Relaxed structures: P63mc AlN(11-20) on P-3m1 Rb2PtC2(10-10)

1 cell of AlN(11-20) on 1 of Rb2PtC2(10-10), with [0001] along [0001]; the film is strained by +4.4% and −0.4% in the plane and −0.7% along its normal. The learned potential PET-MAD placed the film on the substrate, for up to three pairs of terminations. DFT then relaxed up to 6 Å on each side of the interface, with the rest of the substrate held and the rest of the film rigid, and the same atoms of each slab alone.

The interface (24 Al, 10 C, 24 N, 5 Pt and 10 Rb atoms), relaxed in r2SCAN+rVV10:
73
Lattice="5.1905 0 0 0 5.3518 0 0 0 53.76" pbc="T T F"
Rb 1.634 2.676 6.569
C 1.748 5.347 8.008
C 3.013 5.347 7.99
Pt 4.974 5.344 7.971
Rb 3.738 2.674 9.57
Rb 1.412 0.001 11.048
Pt 0 2.676 12.59
C 1.96 2.676 12.59
C 3.23 2.676 12.59
Rb 3.723 0 14.135
Rb 1.467 2.676 15.68
Pt 0 0 17.225
C 1.96 0 17.225
C 3.23 0 17.225
Rb 3.723 2.676 18.77
Rb 1.467 0 20.314
Pt 0 2.676 21.859
C 1.96 2.676 21.859
C 3.23 2.676 21.859
Rb 3.693 5.34 23.445
Rb 1.368 2.639 24.968
C 3.215 5.302 26.544
C 1.947 5.302 26.575
Pt 5.177 5.291 26.598
Rb 3.534 2.631 27.898
N 5.074 1.427 30.24
N 2.504 4.99 30.25
Al 4.292 5.157 30.332
Al 1.651 1.206 30.422
N 2.442 2.297 31.721
Al 4.388 2.329 31.705
Al 1.799 4.067 31.693
N 5.042 4.101 31.704
Al 1.782 1.406 33.298
N 5.025 1.425 33.28
N 2.427 4.971 33.279
Al 4.375 4.99 33.278
N 2.432 2.308 34.821
Al 4.375 2.309 34.819
Al 1.779 4.09 34.818
N 5.025 4.091 34.814
Al 1.778 1.413 36.36
N 5.024 1.413 36.36
N 2.43 4.983 36.36
Al 4.374 4.984 36.36
N 2.43 2.307 37.9
Al 4.374 2.308 37.9
Al 1.778 4.089 37.9
N 5.024 4.089 37.9
Al 1.778 1.413 39.44
N 5.024 1.413 39.44
N 2.43 4.983 39.44
Al 4.374 4.984 39.44
N 2.43 2.307 40.98
Al 4.374 2.308 40.98
Al 1.778 4.089 40.98
N 5.024 4.089 40.98
Al 1.778 1.412 42.516
N 5.027 1.412 42.517
N 2.432 4.984 42.517
Al 4.373 4.985 42.516
Al 4.375 2.312 44.037
Al 1.779 4.085 44.037
N 2.429 2.299 44.054
N 5.024 4.097 44.055
Al 1.792 1.401 45.641
N 5.039 1.411 45.608
N 2.444 4.988 45.606
Al 4.388 4.997 45.64
Al 4.268 2.48 46.925
Al 1.673 3.917 46.922
N 2.495 2.332 47.082
N 5.09 4.066 47.083

The strained slab of P63mc AlN(11-20) alone (24 Al and 24 N atoms), relaxed in r2SCAN+rVV10:
48
Lattice="5.1905 0 0 0 5.3518 0 0 0 30.24" pbc="T T F"
N 5.08 1.356 6.691
N 2.485 4.971 6.691
Al 1.667 1.209 6.853
Al 4.263 5.117 6.853
Al 4.382 2.284 8.139
Al 1.787 4.042 8.139
N 2.437 2.274 8.177
N 5.033 4.052 8.177
Al 1.773 1.375 9.743
N 5.016 1.386 9.729
N 2.421 4.94 9.729
Al 4.369 4.951 9.743
N 2.425 2.273 11.272
Al 4.368 2.272 11.267
Al 1.773 4.054 11.267
N 5.021 4.053 11.272
Al 1.771 1.378 12.81
N 5.018 1.378 12.81
N 2.423 4.948 12.81
Al 4.367 4.948 12.81
N 2.423 2.272 14.35
Al 4.367 2.272 14.35
Al 1.771 4.054 14.35
N 5.018 4.054 14.35
Al 1.771 1.378 15.89
N 5.018 1.378 15.89
N 2.423 4.948 15.89
Al 4.367 4.948 15.89
N 2.423 2.272 17.43
Al 4.367 2.272 17.43
Al 1.771 4.054 17.43
N 5.018 4.054 17.43
Al 1.771 1.376 18.965
N 5.021 1.377 18.967
N 2.426 4.949 18.967
Al 4.366 4.949 18.965
N 2.422 2.264 20.504
Al 4.368 2.276 20.486
Al 1.773 4.049 20.487
N 5.017 4.062 20.504
Al 1.785 1.366 22.091
N 5.032 1.375 22.057
N 2.438 4.953 22.056
Al 4.381 4.961 22.09
Al 4.261 2.445 23.374
Al 1.666 3.882 23.372
N 2.488 2.296 23.532
N 5.083 4.03 23.532
